Relaxed structures: P42/mcm AgTaF6(001) on I4/mcm Ba3SiO5(001)

4 cells of AgTaF6(001) on 2 of Ba3SiO5(001), with [100] along [110]; the film is strained by +3.6% and +3.6% in the plane and −4.5% along its normal. The learned potential PET-MAD placed the film on the substrate, for up to three pairs of terminations. DFT then relaxed up to 6 Å on each side of the interface, with the rest of the substrate held and the rest of the film rigid, and the same atoms of each slab alone.

The interface (16 Ag, 48 Ba, 96 F, 80 O, 16 Si and 16 Ta atoms), relaxed in r2SCAN+rVV10:
272
Lattice="7.2517 7.2517 0 -7.2517 7.2517 0 0 0 53.76" pbc="T T F"
Ba -1.165 1.927 6.937
Ba 1.157 5.317 6.933
O -0.014 7.24 6.873
O 7.238 7.24 6.873
Ba -1.165 9.179 6.937
Ba 1.157 12.569 6.933
O 0.989 2.771 8.549
O -0.985 4.454 8.533
O 0.989 10.022 8.549
O -0.985 11.706 8.533
O -4.509 6.19 8.627
O 2.743 6.19 8.627
O -2.739 8.317 8.641
O 4.512 8.317 8.641
Si 0.001 3.621 9.534
Si -3.626 7.249 9.512
Si 3.626 7.249 9.512
Si 0.001 10.873 9.534
Ba -3.626 3.628 9.606
Ba 3.626 3.628 9.606
Ba 0.002 0.002 9.657
Ba 0.002 7.253 9.657
O -0.877 2.658 10.545
O 0.877 4.599 10.532
O -2.651 6.378 10.538
O 4.601 6.378 10.538
O -4.601 8.111 10.544
O 2.65 8.111 10.544
O -0.877 9.91 10.545
O 0.876 11.85 10.532
O 0 0 12.347
Ba 1.318 2.308 12.347
O -3.626 3.626 12.347
O 3.626 3.626 12.347
Ba -1.318 4.944 12.347
Ba -4.944 5.934 12.347
Ba 2.308 5.934 12.347
O 0 7.252 12.347
Ba -2.308 8.57 12.347
Ba 4.944 8.57 12.347
Ba 1.318 9.559 12.347
Ba -1.318 12.196 12.347
O -0.929 2.697 14.173
O 0.929 4.555 14.173
O -2.697 6.323 14.173
O 4.555 6.323 14.173
O -4.555 8.181 14.173
O 2.697 8.181 14.173
O -0.929 9.949 14.173
O 0.929 11.806 14.173
Ba 0 0 15.157
Ba -3.626 3.626 15.157
Si 0 3.626 15.157
Ba 3.626 3.626 15.157
Si -3.626 7.252 15.157
Ba 0 7.252 15.157
Si 3.626 7.252 15.157
Si 0 10.878 15.157
O 0.929 2.697 16.14
O -0.929 4.555 16.14
O -4.555 6.323 16.14
O 2.697 6.323 16.14
O -2.697 8.181 16.14
O 4.555 8.181 16.14
O 0.929 9.949 16.14
O -0.929 11.806 16.14
O 0 0 17.967
Ba -1.318 2.308 17.967
O -3.626 3.626 17.967
O 3.626 3.626 17.967
Ba 1.318 4.944 17.967
Ba -2.308 5.934 17.967
Ba 4.944 5.933 17.967
O 0 7.252 17.967
Ba -4.944 8.57 17.967
Ba 2.308 8.57 17.967
Ba -1.318 9.559 17.967
Ba 1.318 12.196 17.967
O 0.929 2.697 19.793
O -0.929 4.555 19.793
O -4.555 6.323 19.793
O 2.697 6.323 19.793
O -2.697 8.181 19.793
O 4.555 8.181 19.793
O 0.929 9.949 19.793
O -0.929 11.806 19.793
Ba 0 0 20.777
Ba -3.626 3.626 20.777
Si 0 3.626 20.777
Ba 3.626 3.626 20.777
Si -3.626 7.252 20.777
Ba 0 7.252 20.777
Si 3.626 7.252 20.777
Si 0 10.878 20.777
O -0.929 2.697 21.761
O 0.929 4.555 21.761
O -2.697 6.323 21.761
O 4.555 6.323 21.761
O -4.555 8.181 21.761
O 2.697 8.181 21.761
O -0.929 9.949 21.761
O 0.929 11.806 21.761
O 3.603 3.682 23.461
O 3.656 10.826 23.458
Ba 1.357 2.314 23.602
Ba -1.345 4.929 23.591
Ba -4.941 5.879 23.633
Ba 2.314 5.953 23.56
Ba 4.941 8.548 23.552
Ba -2.307 8.61 23.624
Ba 1.327 9.549 23.603
Ba -1.323 12.194 23.608
O -7.213 7.25 23.733
O -0.03 7.244 23.73
O -0.926 2.71 25.374
O 0.93 4.521 25.367
O 2.79 8.242 25.428
O -3.048 6.09 25.475
O 4.491 6.268 25.45
O -4.123 8.464 25.515
O -1.151 10.255 25.46
O 1.179 11.461 25.458
Ba -3.426 3.468 26.302
Ba 3.442 3.797 26.311
Ba -0.117 0.189 26.383
Si 0.006 3.616 26.406
Ba 0.068 7.048 26.381
Si 0.014 10.86 26.444
Si -3.625 7.242 26.498
Si 3.62 7.25 26.453
O 0.946 2.622 27.28
O -0.935 4.614 27.275
O 2.589 6.42 27.406
O -4.935 6.872 27.42
O 0.547 9.609 27.4
O -0.518 12.111 27.396
O 4.615 8.076 27.452
O -2.414 7.558 27.569
Ag -1.526 9.564 28.387
Ag 1.584 12.143 28.38
O -3.299 10.7 28.871
O 3.359 11.014 28.876
Ba 5.011 5.579 29.19
Ba 2.337 8.845 29.159
Ba -4.947 8.929 29.212
Ba -2.201 5.463 29.288
F 2.753 6.079 30.592
F 4.543 8.278 30.649
F -0.141 1.406 30.728
F -4.525 6.201 30.67
F -2.674 8.227 30.714
F 0.225 5.608 30.788
F -0.108 8.668 30.791
F 0.202 12.878 30.833
F -1.722 3.46 31.532
F 1.856 3.604 31.557
F -1.688 10.71 31.697
F 1.841 10.886 31.693
Ta -1.519 1.635 32.025
Ta 1.66 5.437 32.028
Ta -1.5 8.867 32.084
Ta 1.642 12.73 32.077
F 5.806 7.046 32.546
F -1.374 7.018 32.595
F -5.76 7.312 32.631
F 1.58 7.273 32.562
F 3.247 5.245 33.08
F -4.007 5.337 33.116
F -3.037 9.021 33.216
F 4.211 9.096 33.166
F -0.233 2.094 33.342
F 0.431 4.995 33.409
F -0.202 9.271 33.415
F 0.411 12.312 33.467
Ag -1.842 5.351 34.373
Ag -5.238 8.988 34.384
Ag 2.04 8.984 34.367
Ag -1.863 12.6 34.352
F -5.361 6.699 35.223
F 1.891 6.683 35.205
F -1.56 7.632 35.224
F 5.691 7.648 35.206
F 2.137 11.232 35.245
F -1.806 3.114 35.26
F 2.132 3.974 35.251
F -1.809 10.363 35.257
Ta -1.657 1.727 36.561
F 0.256 1.885 36.562
F 0.056 5.194 36.561
Ta -5.283 5.353 36.561
Ta 1.969 5.353 36.561
F -3.37 5.511 36.562
F 3.882 5.511 36.562
F -3.57 8.82 36.561
F 3.682 8.82 36.561
Ta -1.657 8.979 36.561
F 0.256 9.136 36.562
F 0.056 12.446 36.561
F -1.784 3.112 37.87
F 2.1 3.968 37.871
F -5.41 6.738 37.87
F 1.842 6.738 37.87
F -1.526 7.594 37.871
F 5.726 7.594 37.871
F -1.784 10.364 37.87
F 2.1 11.22 37.871
Ag -1.657 5.354 38.775
Ag -5.282 8.98 38.775
Ag 1.969 8.98 38.775
Ag -1.656 12.605 38.775
F -0.269 1.855 39.684
F 0.582 5.219 39.683
F -3.895 5.481 39.684
F 3.357 5.48 39.684
F -3.044 8.844 39.683
F 4.208 8.844 39.683
F -0.269 9.106 39.684
F 0.582 12.47 39.683
Ta -1.657 1.727 40.991
F 2.134 3.44 40.993
F -1.817 3.639 40.989
Ta -5.283 5.353 40.991
Ta 1.969 5.353 40.991
F -1.492 7.066 40.993
F 5.759 7.066 40.993
F -5.443 7.265 40.989
F 1.809 7.265 40.989
Ta -1.657 8.979 40.991
F 2.134 10.692 40.993
F -1.817 10.891 40.989
F -0.273 1.859 42.303
F 0.582 5.222 42.299
F -3.899 5.485 42.303
F 3.353 5.485 42.303
F -3.044 8.848 42.299
F 4.207 8.848 42.299
F -0.273 9.111 42.303
F 0.582 12.474 42.299
Ag -5.285 8.973 43.132
Ag -1.659 12.598 43.132
Ag -1.659 5.354 43.206
Ag 1.967 8.98 43.206
F -2.01 3.119 44.172
F 1.945 3.872 44.242
F 1.616 6.745 44.172
F -5.256 6.83 44.245
F 5.57 7.498 44.242
F -1.296 7.589 44.175
F -1.63 10.456 44.245
F 2.33 11.215 44.175
F 0.014 1.88 45.311
F -0.147 5.106 45.327
F 3.64 5.506 45.311
F -3.159 5.604 45.327
F 3.479 8.732 45.327
F -3.319 8.812 45.321
F 0.466 9.23 45.327
F 0.307 12.438 45.321
Ta -5.02 5.345 45.471
Ta 1.715 5.36 45.464
Ta -1.394 8.971 45.471
Ta 5.34 8.986 45.464
Ag -5.279 8.984 46.562
Ag -1.653 12.61 46.562
F 1.926 3.996 46.838
F -5.234 6.714 46.836
F 5.551 7.622 46.838
F -1.608 10.34 46.836
F -1.95 2.955 46.867
F 1.676 6.581 46.867
F -1.343 7.751 46.875
F 2.283 11.377 46.875

The strained slab of P42/mcm AgTaF6(001) alone (16 Ag, 96 F and 16 Ta atoms), relaxed in r2SCAN+rVV10:
128
Lattice="7.2517 7.2517 0 -7.2517 7.2517 0 0 0 30.24" pbc="T T F"
F -0.393 2.105 7.048
F 0.739 4.95 7.038
F 3.312 5.249 7.034
F -4.054 5.711 7.036
F -2.848 8.58 7.034
F 4.287 9.064 7.034
F -0.273 8.87 7.056
F 0.621 12.703 7.051
Ag -1.662 12.6 7.342
Ag 2.012 8.964 7.369
Ta -1.631 2.011 8.429
Ta 1.973 5.044 8.424
Ta -5.28 5.639 8.43
Ta -1.627 8.679 8.431
F -1.789 10.602 8.547
F 2.245 3.187 8.593
F -1.901 3.868 8.603
F -1.365 6.82 8.612
F 1.808 6.966 8.554
F 5.774 7.338 8.555
F -5.53 7.5 8.598
F 2.116 10.966 8.562
F 3.485 5.293 9.619
F -0.133 8.93 9.646
F 4.103 9.014 9.618
F 0.472 12.655 9.641
F -0.266 2.097 9.744
F 0.608 4.949 9.738
F -3.901 5.725 9.731
F -3.008 8.595 9.731
Ag -1.647 5.35 10.71
Ag -5.258 8.976 10.707
Ag -1.651 12.603 10.747
Ag 1.99 8.978 10.754
F 1.875 6.678 11.544
F 5.717 7.646 11.549
F -1.754 10.307 11.548
F 2.095 11.274 11.548
F -1.808 3.114 11.616
F 2.151 3.96 11.62
F -5.427 6.742 11.618
F -1.481 7.586 11.62
Ta -1.642 1.726 12.908
F 0.271 1.884 12.908
F 0.071 5.193 12.908
Ta -5.268 5.352 12.908
Ta 1.984 5.352 12.908
F -3.355 5.51 12.908
F 3.897 5.51 12.908
F -3.555 8.819 12.908
F 3.697 8.819 12.908
Ta -1.642 8.978 12.908
F 0.271 9.135 12.908
F 0.071 12.445 12.908
F -1.769 3.111 14.217
F 2.116 3.967 14.218
F -5.395 6.737 14.217
F 1.857 6.737 14.217
F -1.51 7.593 14.218
F 5.741 7.593 14.218
F -1.769 10.363 14.217
F 2.115 11.219 14.218
Ag -1.641 5.353 15.121
Ag -5.267 8.979 15.121
Ag 1.985 8.979 15.121
Ag -1.641 12.604 15.121
F -0.254 1.853 16.031
F 0.598 5.218 16.03
F -3.88 5.479 16.031
F 3.372 5.479 16.031
F -3.028 8.843 16.03
F 4.223 8.843 16.03
F -0.254 9.105 16.031
F 0.598 12.469 16.03
Ta -1.642 1.726 17.338
F 2.149 3.439 17.34
F -1.801 3.638 17.336
Ta -5.268 5.352 17.338
Ta 1.984 5.352 17.338
F -1.477 7.065 17.34
F 5.775 7.065 17.34
F -5.427 7.264 17.336
F 1.824 7.264 17.336
Ta -1.642 8.978 17.338
F 2.149 10.691 17.34
F -1.802 10.89 17.336
F -0.258 1.858 18.65
F 0.597 5.221 18.645
F -3.884 5.484 18.65
F 3.368 5.484 18.65
F -3.029 8.847 18.645
F 4.223 8.847 18.645
F -0.258 9.11 18.65
F 0.597 12.473 18.645
Ag -5.269 8.971 19.479
Ag -1.643 12.597 19.479
Ag -1.643 5.353 19.553
Ag 1.983 8.979 19.553
F -1.995 3.118 20.519
F 1.631 6.744 20.519
F -1.281 7.588 20.522
F 2.345 11.214 20.522
F 1.96 3.871 20.589
F -5.24 6.829 20.592
F 5.586 7.497 20.589
F -1.614 10.454 20.592
F 0.03 1.879 21.658
F -0.132 5.105 21.674
F 3.656 5.505 21.658
F -3.144 5.603 21.674
F 3.494 8.731 21.674
F -3.303 8.811 21.668
F 0.482 9.229 21.674
F 0.323 12.437 21.668
Ta -5.004 5.344 21.817
Ta 1.73 5.359 21.811
Ta -1.379 8.97 21.817
Ta 5.356 8.985 21.811
Ag -5.264 8.983 22.909
Ag -1.638 12.609 22.909
F -1.934 2.954 23.214
F 1.941 3.995 23.185
F 1.692 6.58 23.214
F -5.218 6.713 23.183
F 5.567 7.621 23.185
F -1.328 7.75 23.222
F -1.592 10.339 23.183
F 2.298 11.376 23.222
